Relaxed surfaces of BaCuGe (Pnma)

Miller indices refer to the conventional cell with roughly a = 6.1 Å, b = 4.2 Å, c = 12.3 Å. A slab's termination, or an adsorbate's site, needn't be the most stable one. Unless it was free, the lattice is the bulk crystal's, which may come from another functional.

A (001) slab with N added as an adsorbate (8 Ba, 8 Cu, 8 Ge and 1 N atoms), relaxed in RPBE with the first 14 atoms held:
25
Lattice="4.2975 6.2536 0 -4.2975 6.2536 0 0 0 25.7764" pbc="T T F"
Ba 1.074 2.444 6.769
Ba 1.074 8.697 6.769
Ge -1.074 5.164 7.085
Ge 3.223 5.164 7.085
Cu -3.223 5.697 8.063
Cu 1.074 5.697 8.063
Cu -1.074 6.878 8.935
Cu 3.223 6.878 8.935
Ge -3.223 7.224 10.047
Ge 1.074 7.224 10.047
Ba -1.074 3.861 10.426
Ba -1.074 10.115 10.426
Ba -1.074 6.988 12.85
Ba 3.223 6.988 12.85
Ge 1.087 4.062 13.127
Ge 1.063 10.315 13.127
Cu -1.074 3.77 14.208
Cu -1.074 10.026 14.165
Cu 1.038 2.755 15.21
Cu 1.111 9.009 15.21
N -1.08 6.597 15.663
Ge -1.074 8.427 16.132
Ge -1.074 2.114 16.162
Ba -3.187 5.663 16.504
Ba 1.034 5.666 16.496

A (001) slab with N added as an adsorbate (8 Ba, 8 Cu, 8 Ge and 1 N atoms), relaxed in RPBE with the first 14 atoms held:
25
Lattice="4.2975 6.2536 0 -4.2975 6.2536 0 0 0 25.7764" pbc="T T F"
Ba 1.074 2.444 6.769
Ba 1.074 8.697 6.769
Ge -1.074 5.164 7.085
Ge 3.223 5.164 7.085
Cu -3.223 5.697 8.063
Cu 1.074 5.697 8.063
Cu -1.074 6.878 8.935
Cu 3.223 6.878 8.935
Ge -3.223 7.224 10.047
Ge 1.074 7.224 10.047
Ba -1.074 3.861 10.426
Ba -1.074 10.115 10.426
Ba -1.074 6.988 12.85
Ba 3.223 6.988 12.85
Ge 1.078 4.115 13.209
Ge 1.07 10.369 13.209
Cu -1.074 3.717 14.152
Cu -1.074 10.077 14.281
Cu 1.09 2.519 15.111
Cu 1.059 8.773 15.111
Ge -1.074 8.486 16.2
Ge -1.074 2.556 16.391
Ba -3.15 5.382 16.728
Ba 1.001 5.382 16.728
N -1.074 4.18 17.267

A (001) slab (8 Ba, 8 Cu and 8 Ge atoms), relaxed in RPBE with the first 14 atoms held:
24
Lattice="4.2975 6.2536 0 -4.2975 6.2536 0 0 0 25.7764" pbc="T T F"
Ba 1.074 2.444 6.769
Ba 1.074 8.697 6.769
Ge -1.074 5.164 7.085
Ge 3.223 5.164 7.085
Cu -3.223 5.697 8.063
Cu 1.074 5.697 8.063
Cu -1.074 6.878 8.935
Cu 3.223 6.878 8.935
Ge -3.223 7.224 10.047
Ge 1.074 7.224 10.047
Ba -1.074 3.861 10.426
Ba -1.074 10.115 10.426
Ba -1.074 6.988 12.85
Ba 3.223 6.988 12.85
Ge 1.074 4.109 13.233
Ge 1.075 10.363 13.233
Cu -1.074 3.751 14.354
Cu -1.074 10.005 14.352
Cu 1.074 2.561 15.198
Cu 1.074 8.815 15.198
Ge -1.074 2.034 16.19
Ge -1.074 8.292 16.191
Ba -3.223 5.573 16.514
Ba 1.074 5.573 16.514
